Relaxed surfaces of YMoN2 (Pnma)

Miller indices refer to the conventional cell with roughly a = 5.7 Å, b = 3.2 Å, c = 10.6 Å. A slab's termination, or an adsorbate's site, needn't be the most stable one. Unless it was free, the lattice is the bulk crystal's, which may come from another functional.

A (103) slab with C added as an adsorbate (CMo24N48Y24), relaxed in RPBE with the first 64 atoms held:
97
Lattice="6.445 0 0 0 20.2478 0 0 0 24.8592" pbc="T T F"
N 0.806 19.561 6.439
N 4.028 19.561 6.439
N 2.417 16.712 7.331
N 5.639 16.712 7.331
Mo 0.806 18.017 7.297
Mo 4.028 18.017 7.297
N 2.417 6.342 7.467
N 5.639 6.342 7.467
Mo 2.417 8.285 7.527
Mo 5.639 8.285 7.527
Y 2.417 0.573 7.944
Y 5.639 0.573 7.944
N 0.806 2.272 7.921
N 4.028 2.272 7.921
Y 2.417 4.021 7.868
Y 5.639 4.021 7.868
Y 0.806 15.011 8.325
Y 4.028 15.011 8.325
N 2.417 13.233 8.415
N 5.639 13.233 8.415
N 0.806 9.081 8.603
N 4.028 9.081 8.603
Y 0.806 11.549 8.586
Y 4.028 11.549 8.586
Mo 0.806 6.753 8.807
Mo 4.028 6.753 8.807
N 0.806 18.975 9.081
N 4.028 18.975 9.081
N 0.806 4.642 9.421
N 4.028 4.642 9.421
Mo 2.417 17.571 9.431
Mo 5.639 17.571 9.431
N 2.417 15.556 10.047
N 5.639 15.556 10.047
Mo 0.806 2.632 10.155
Mo 4.028 2.632 10.155
N 2.417 1.216 10.284
N 5.639 1.216 10.284
N 2.417 11.312 10.361
N 5.639 11.312 10.361
Y 2.417 8.96 10.597
Y 5.639 8.96 10.597
Mo 2.417 13.439 10.603
Mo 5.639 13.439 10.603
N 0.806 7.124 10.817
N 4.028 7.124 10.817
Y 2.417 5.289 11.169
Y 5.639 5.289 11.169
Y 0.806 19.844 11.19
Y 4.028 19.844 11.19
N 2.417 18.009 11.542
N 5.639 18.009 11.542
Mo 0.806 11.694 11.756
Mo 4.028 11.694 11.756
Y 0.806 16.173 11.763
Y 4.028 16.173 11.763
N 0.806 13.821 11.998
N 4.028 13.821 11.998
N 0.806 3.669 12.075
N 4.028 3.669 12.075
Mo 2.417 2.253 12.204
Mo 5.639 2.253 12.204
N 0.806 9.577 12.312
N 4.028 9.577 12.312
Mo 0.806 7.563 12.931
Mo 4.028 7.563 12.931
N 2.417 0.223 12.954
N 5.639 0.223 12.953
N 2.417 6.158 13.276
N 5.64 6.158 13.276
N 2.417 16.108 13.54
Mo 2.417 18.336 13.527
Mo 5.639 18.324 13.577
Y 2.417 13.615 13.814
Y 5.639 13.632 13.765
N 5.639 16.041 13.822
N 0.811 11.908 13.943
N 4.023 11.908 13.943
Y 2.417 10.132 14.034
Y 5.64 10.137 14.035
N 2.417 2.592 14.434
N 5.639 2.595 14.441
Y 0.806 4.302 14.415
Y 4.028 4.302 14.415
Y 0.804 0.839 14.484
Y 4.03 0.839 14.484
N 0.808 18.686 14.816
N 4.025 18.686 14.817
Mo 1.002 16.666 14.936
Mo 3.832 16.666 14.935
N 0.806 8.414 15.031
N 4.028 8.414 15.031
Mo 2.417 7.114 15.063
Mo 5.64 7.115 15.063
N 2.417 5.562 15.91
N 5.639 5.564 15.912
C 2.417 15.941 16.107

A (103) slab with C added as an adsorbate (CMo24N48Y24), relaxed in RPBE with the first 64 atoms held:
97
Lattice="6.445 0 0 0 20.2478 0 0 0 24.8592" pbc="T T F"
N 0.806 19.561 6.439
N 4.028 19.561 6.439
N 2.417 16.712 7.331
N 5.639 16.712 7.331
Mo 0.806 18.017 7.297
Mo 4.028 18.017 7.297
N 2.417 6.342 7.467
N 5.639 6.342 7.467
Mo 2.417 8.285 7.527
Mo 5.639 8.285 7.527
Y 2.417 0.573 7.944
Y 5.639 0.573 7.944
N 0.806 2.272 7.921
N 4.028 2.272 7.921
Y 2.417 4.021 7.868
Y 5.639 4.021 7.868
Y 0.806 15.011 8.325
Y 4.028 15.011 8.325
N 2.417 13.233 8.415
N 5.639 13.233 8.415
N 0.806 9.081 8.603
N 4.028 9.081 8.603
Y 0.806 11.549 8.586
Y 4.028 11.549 8.586
Mo 0.806 6.753 8.807
Mo 4.028 6.753 8.807
N 0.806 18.975 9.081
N 4.028 18.975 9.081
N 0.806 4.642 9.421
N 4.028 4.642 9.421
Mo 2.417 17.571 9.431
Mo 5.639 17.571 9.431
N 2.417 15.556 10.047
N 5.639 15.556 10.047
Mo 0.806 2.632 10.155
Mo 4.028 2.632 10.155
N 2.417 1.216 10.284
N 5.639 1.216 10.284
N 2.417 11.312 10.361
N 5.639 11.312 10.361
Y 2.417 8.96 10.597
Y 5.639 8.96 10.597
Mo 2.417 13.439 10.603
Mo 5.639 13.439 10.603
N 0.806 7.124 10.817
N 4.028 7.124 10.817
Y 2.417 5.289 11.169
Y 5.639 5.289 11.169
Y 0.806 19.844 11.19
Y 4.028 19.844 11.19
N 2.417 18.009 11.542
N 5.639 18.009 11.542
Mo 0.806 11.694 11.756
Mo 4.028 11.694 11.756
Y 0.806 16.173 11.763
Y 4.028 16.173 11.763
N 0.806 13.821 11.998
N 4.028 13.821 11.998
N 0.806 3.669 12.075
N 4.028 3.669 12.075
Mo 2.417 2.253 12.204
Mo 5.639 2.253 12.204
N 0.806 9.577 12.312
N 4.028 9.577 12.312
Mo 0.806 7.56 12.928
Mo 4.028 7.561 12.926
N 2.42 0.239 12.954
N 5.637 0.239 12.954
N 2.418 6.153 13.279
N 5.638 6.153 13.279
Mo 2.416 18.393 13.549
Mo 5.64 18.393 13.549
N 2.406 16.108 13.618
N 5.65 16.108 13.618
N 4.028 11.848 13.866
N 0.806 11.881 13.95
Y 2.471 13.606 13.883
Y 5.586 13.606 13.883
Y 2.413 10.124 14.025
Y 5.643 10.124 14.025
N 2.416 2.605 14.442
N 5.64 2.605 14.442
Y 0.806 4.313 14.411
Y 4.028 4.314 14.414
Y 0.806 0.864 14.497
Y 4.028 0.866 14.487
N 4.028 18.666 14.716
Mo 0.806 16.832 14.751
Mo 4.028 16.323 14.872
N 0.806 18.767 14.9
N 0.806 8.389 15.036
N 4.028 8.392 15.035
Mo 2.417 7.113 15.069
Mo 5.639 7.113 15.069
C 4.028 14.659 15.595
N 2.417 5.561 15.913
N 5.639 5.561 15.913
